Relaxed structures: P6/mmm YB2(10-11) on P63/mmc Mg(0001)

5 cells of YB2(10-11) on 9 of Mg(0001), with [1-543] along [11-20]; the film is strained by −0.9% and −1.8% in the plane and +0.5% along its normal. The learned potential PET-MAD placed the film on the substrate, for up to three pairs of terminations. DFT then relaxed up to 6 Å on each side of the interface, with the rest of the substrate held and the rest of the film rigid, and the same atoms of each slab alone.

The interface (60 B, 45 Mg and 30 Y atoms), relaxed in r2SCAN+rVV10:
135
Lattice="9.4253 0 0 -4.7126 8.1625 0 0 0 38.4" pbc="T T F"
Mg 1.571 0.907 6.814
Mg 4.713 0.907 6.814
Mg 7.855 0.907 6.814
Mg 0 3.628 6.814
Mg 3.142 3.628 6.814
Mg 6.284 3.628 6.814
Mg -1.571 6.349 6.814
Mg 1.571 6.349 6.814
Mg 4.713 6.349 6.814
Mg 0.001 1.813 9.43
Mg 3.143 1.813 9.43
Mg 6.285 1.813 9.43
Mg -1.57 4.534 9.43
Mg 1.572 4.534 9.43
Mg 4.714 4.534 9.43
Mg -3.14 7.255 9.43
Mg 0.001 7.255 9.43
Mg 3.143 7.255 9.43
Mg 1.571 0.907 12.027
Mg 4.713 0.907 12.027
Mg 7.854 0.907 12.027
Mg 0 3.628 12.027
Mg 3.142 3.628 12.027
Mg 6.284 3.628 12.027
Mg -1.571 6.349 12.027
Mg 1.571 6.349 12.027
Mg 4.713 6.349 12.027
Mg 1.632 4.43 14.539
Mg -1.401 4.616 14.547
Mg 3.168 1.827 14.598
Mg 6.308 1.786 14.583
Mg 4.707 4.512 14.625
Mg -3.181 7.167 14.567
Mg -0.064 7.331 14.561
Mg -0.06 1.831 14.698
Mg 3.129 7.25 14.656
Mg 6.606 3.669 16.842
Mg 1.267 6.103 16.845
Mg 1.625 0.753 16.922
Mg 4.791 0.972 17.239
Mg 4.614 6.297 17.261
Mg -1.681 6.479 17.364
Mg 7.633 0.859 17.624
Mg 3.236 3.782 17.628
Mg 0.276 3.104 17.741
B 5.51 0.587 19.72
B -1.073 2.212 19.72
B 1.736 3.826 19.715
B 4.563 5.486 19.721
Y 5.855 3.212 19.804
Y 2.107 6.49 19.803
B -2.015 7.088 19.782
Y 3.017 1.553 19.862
Y -0.761 4.891 19.919
Y -4.458 8.123 19.859
B 7.197 0.931 20.313
B 0.572 2.589 20.341
B 3.407 4.191 20.314
B -3.196 5.833 20.361
B -0.354 7.472 20.364
B 1.152 1.587 21.831
B 3.978 3.212 21.814
B -2.631 4.844 21.828
B 0.221 6.489 21.829
B 3.044 8.116 21.815
Y 5.285 0.969 22.225
Y -1.325 2.6 22.226
Y 1.507 4.233 22.224
Y 4.327 5.859 22.225
Y -2.266 7.497 22.244
B 0.001 0.303 22.576
B 2.834 1.938 22.578
B 5.654 3.57 22.57
B -0.936 5.197 22.588
B 1.894 6.838 22.571
B 3.384 0.984 24.131
B 6.209 2.612 24.13
B -0.387 4.244 24.13
B 2.443 5.879 24.13
B -4.16 7.51 24.129
Y 7.527 0.332 24.501
Y 0.929 1.964 24.501
Y 3.757 3.597 24.501
Y -2.841 5.229 24.501
Y -0.013 6.862 24.501
B 5.073 1.318 24.882
B -1.525 2.95 24.882
B 1.303 4.583 24.882
B 4.13 6.215 24.882
B -2.467 7.848 24.882
B 5.63 0.353 26.424
B -0.968 1.985 26.424
B 1.86 3.618 26.424
B 4.687 5.25 26.424
B -1.91 6.883 26.424
Y 3.176 1.338 26.808
Y 6.003 2.97 26.808
Y -0.594 4.603 26.808
Y 2.233 6.235 26.808
Y -4.364 7.868 26.808
B 7.324 0.685 27.179
B 0.727 2.318 27.179
B 3.554 3.951 27.179
B -3.043 5.583 27.179
B -0.216 7.216 27.179
B 1.282 1.352 28.772
B 4.109 2.984 28.772
B -2.488 4.617 28.772
B 0.339 6.249 28.772
B 3.167 7.882 28.772
Y 5.432 0.693 29.056
Y -1.165 2.325 29.056
Y 1.662 3.958 29.056
Y 4.49 5.59 29.056
Y -2.108 7.223 29.056
B 0.135 0.076 29.497
B 2.962 1.709 29.497
B 5.79 3.341 29.497
B -0.808 4.974 29.497
B 2.02 6.606 29.497
B 3.564 0.665 31.02
B 6.391 2.298 31.02
B -0.206 3.93 31.02
B 2.621 5.563 31.02
B -3.977 7.196 31.02
B 5.254 1.006 31.51
B -1.344 2.638 31.51
B 1.484 4.271 31.51
B 4.311 5.903 31.51
B -2.286 7.536 31.51
Y 7.706 0.023 31.574
Y 1.108 1.655 31.574
Y 3.936 3.288 31.574
Y -2.662 4.921 31.574
Y 0.166 6.553 31.574

The strained slab of P6/mmm YB2(10-11) alone (60 B and 30 Y atoms), relaxed in r2SCAN+rVV10:
90
Lattice="9.4253 0 0 -4.7126 8.1625 0 0 0 25.6" pbc="T T F"
Y 3.039 1.584 6.915
Y 5.867 3.217 6.915
Y -0.731 4.849 6.915
Y 2.097 6.482 6.915
Y -4.501 8.114 6.915
B 5.492 0.594 6.973
B -1.105 2.227 6.972
B 1.722 3.86 6.973
B 4.55 5.492 6.972
B -2.048 7.125 6.972
B 7.177 0.944 7.47
B 0.58 2.577 7.47
B 3.407 4.209 7.47
B -3.191 5.842 7.47
B -0.363 7.474 7.47
B 1.178 1.546 8.97
B 4.006 3.178 8.97
B -2.592 4.811 8.97
B 0.236 6.444 8.97
B 3.063 8.076 8.97
Y 5.292 0.954 9.397
Y -1.305 2.586 9.397
Y 1.522 4.219 9.397
Y 4.35 5.851 9.397
Y -2.248 7.484 9.397
B 0.02 0.281 9.712
B 2.848 1.913 9.712
B 5.675 3.546 9.712
B -0.923 5.178 9.712
B 1.905 6.811 9.712
B 3.401 0.957 11.279
B 6.228 2.589 11.279
B -0.369 4.222 11.279
B 2.458 5.854 11.279
B -4.14 7.487 11.279
Y 7.543 0.31 11.647
Y 0.945 1.943 11.647
Y 3.773 3.575 11.647
Y -2.825 5.208 11.647
Y 0.003 6.84 11.647
B 5.089 1.296 12.028
B -1.509 2.929 12.028
B 1.319 4.561 12.028
B 4.147 6.194 12.028
B -2.451 7.826 12.028
B 5.646 0.331 13.57
B -0.952 1.964 13.57
B 1.876 3.596 13.57
B 4.703 5.229 13.57
B -1.894 6.861 13.57
Y 3.192 1.316 13.954
Y 6.02 2.949 13.954
Y -0.578 4.581 13.954
Y 2.25 6.214 13.954
Y -4.348 7.846 13.954
B 7.341 0.664 14.325
B 0.743 2.296 14.325
B 3.57 3.929 14.325
B -3.027 5.562 14.325
B -0.2 7.194 14.325
B 1.298 1.33 15.918
B 4.126 2.963 15.918
B -2.472 4.595 15.918
B 0.355 6.228 15.918
B 3.183 7.86 15.918
Y 5.449 0.671 16.202
Y -1.149 2.304 16.202
Y 1.678 3.936 16.202
Y 4.506 5.569 16.202
Y -2.092 7.202 16.202
B 0.151 0.055 16.643
B 2.978 1.687 16.643
B 5.806 3.32 16.643
B -0.792 4.952 16.643
B 2.036 6.585 16.643
B 3.58 0.644 18.166
B 6.407 2.276 18.166
B -0.19 3.909 18.166
B 2.637 5.541 18.166
B -3.96 7.174 18.166
Y 7.722 0.002 18.72
B 5.27 0.984 18.656
Y 1.125 1.634 18.72
B -1.328 2.617 18.656
Y 3.952 3.266 18.72
B 1.5 4.249 18.656
Y -2.646 4.899 18.72
B 4.328 5.882 18.656
Y 0.182 6.532 18.72
B -2.27 7.514 18.656
